Relaxed structures from a DFT study of S on O's site next to a vacancy of O in HfO2 (P21/c); on the O site with 3 Hf at 2.04 to 2.14 Å

They can include metastable forms, forms that only their symmetry keeps from distorting, and reference structures, such as a clean host or a free molecule. Many lattices were held, and may come from another functional. Learned potentials proposed many of the starting structures, and made any amorphous part.

A supercell with the defect (48 Hf, 94 O and 1 S atoms, charge +2), relaxed in r2SCAN:
143
Lattice="-4.2489 10.3633 -5.2169 4.2489 10.3633 5.2169 11.0918 -5.1816 -5.2374" pbc="T T T"
Hf 7.544 5.154 -8.936
O 6.155 6.448 -7.88
O 6.631 3.825 -7.71
O 6.609 9.072 -7.736
O 8.492 0.902 -7.05
O 8.482 11.272 -7.076
O 3.356 6.059 -7.027
Hf 5.051 10.176 -6.76
Hf 5.035 4.971 -6.711
Hf 7.301 2.364 -6.298
Hf 2.184 7.575 -6.32
Hf 7.2 7.681 -6.268
O 9.063 -1.731 -6.019
O 3.879 3.47 -5.99
O 8.964 3.618 -6.04
O -1.223 8.662 -6.007
O 3.903 8.656 -6.019
O 8.916 8.816 -5.922
O 10.847 1.259 -5.361
O 10.856 6.433 -5.41
O 5.719 11.62 -5.351
O 10.841 11.601 -5.351
O 5.74 1.258 -5.336
O 0.62 6.455 -5.342
O 5.709 6.456 -5.306
O 0.612 11.656 -5.325
O 6.205 3.928 -5.111
O 1.105 9.119 -5.117
O 6.2 9.109 -5.107
O 8.139 6.745 -4.644
O 8.076 1.713 -4.461
O 8.033 12.023 -4.467
O 2.969 12.076 -4.453
O 2.929 6.894 -4.411
Hf 9.77 2.834 -4.16
Hf -0.468 7.971 -4.156
Hf 9.766 7.992 -4.172
Hf 9.689 13.094 -4.166
Hf 9.781 -2.372 -4.123
Hf 4.643 2.798 -4.122
Hf 4.637 7.962 -4.112
Hf -0.287 13.233 -4.056
Hf 4.673 13.179 -4.141
Hf 6.865 0.219 -3.72
Hf 12.005 0.234 -3.724
Hf 1.759 5.401 -3.709
Hf 6.875 5.391 -3.715
Hf 11.987 5.403 -3.731
Hf 1.842 10.571 -3.73
Hf 6.86 10.562 -3.682
Hf 11.974 10.566 -3.723
Hf 6.882 15.758 -3.718
O 8.571 -0.891 -3.435
O 3.437 4.259 -3.351
O 8.56 4.27 -3.394
O 8.538 9.4 -3.358
O -1.716 9.454 -3.397
O 3.508 9.473 -3.401
O 8.594 14.646 -3.407
O 3.484 14.661 -3.407
O 10.405 1.357 -2.755
O 10.436 6.517 -2.762
O 0.407 11.692 -2.751
O 5.297 1.332 -2.725
O 0.197 6.51 -2.734
O 5.286 6.48 -2.705
O 5.314 11.687 -2.726
O 10.41 11.687 -2.737
S -2.202 12.117 -2.735
O 5.319 16.882 -2.741
O 5.794 -1.32 -2.506
O 0.663 3.858 -2.522
O 5.78 3.852 -2.495
O 10.902 3.867 -2.538
O 0.67 9.022 -2.517
O 5.807 9.005 -2.499
O 10.911 9.032 -2.513
O 0.709 14.227 -2.479
O 5.809 14.205 -2.51
O 7.669 6.134 -1.893
O 7.617 0.901 -1.85
O 2.489 6.006 -1.781
O 12.76 6.073 -1.84
O 2.577 11.223 -1.792
O 7.641 11.26 -1.829
O 2.542 16.436 -1.82
O 2.471 0.883 -1.713
Hf -0.788 10.123 -1.573
Hf 4.217 -0.196 -1.512
Hf 4.207 4.946 -1.5
Hf -0.91 4.988 -1.525
Hf 9.341 4.98 -1.546
Hf 4.252 10.138 -1.505
Hf 9.334 10.13 -1.528
Hf -0.912 15.349 -1.519
Hf 4.252 15.333 -1.537
Hf 1.274 2.452 -1.189
Hf 6.454 2.388 -1.109
Hf 11.517 2.375 -1.134
Hf 1.348 7.542 -1.091
Hf 6.447 7.555 -1.09
Hf 11.569 7.558 -1.109
Hf 1.381 12.724 -1.093
Hf 6.436 12.728 -1.084
Hf 1.333 17.9 -1.101
O 8.15 3.504 -0.803
O 13.228 3.468 -0.826
O 3.062 8.624 -0.817
O 8.139 8.681 -0.762
O 3.061 13.842 -0.806
O 3.014 3.363 -0.669
O 4.878 6.439 -0.11
O 10.013 6.451 -0.132
O 4.88 11.62 -0.102
O -0.036 1.238 -0.05
O 0.288 3.898 0.12
O 10.48 3.926 0.09
O 5.399 3.954 0.112
O 0.255 9.107 0.08
O 5.37 9.107 0.126
O 10.489 9.102 0.097
O 0.236 14.261 0.109
O 5.366 14.298 0.107
O 0.177 19.389 0.069
O 2.063 6.927 0.796
O 7.221 6.886 0.777
O 12.362 6.857 0.773
O 2.078 12.077 0.793
O 7.185 12.064 0.821
O 2.069 17.244 0.786
Hf 3.799 7.982 1.082
Hf 8.915 8.006 1.086
Hf 3.782 13.177 1.064
Hf 6.047 5.433 1.527
Hf 6.004 10.569 1.539
O 2.69 4.401 1.764
O 2.612 9.489 1.806
O 7.714 9.491 1.839
O 2.601 14.669 1.814
O 4.465 6.531 2.501
O 4.424 11.712 2.494
O 4.922 9.038 2.723
Hf 3.341 10.125 3.669
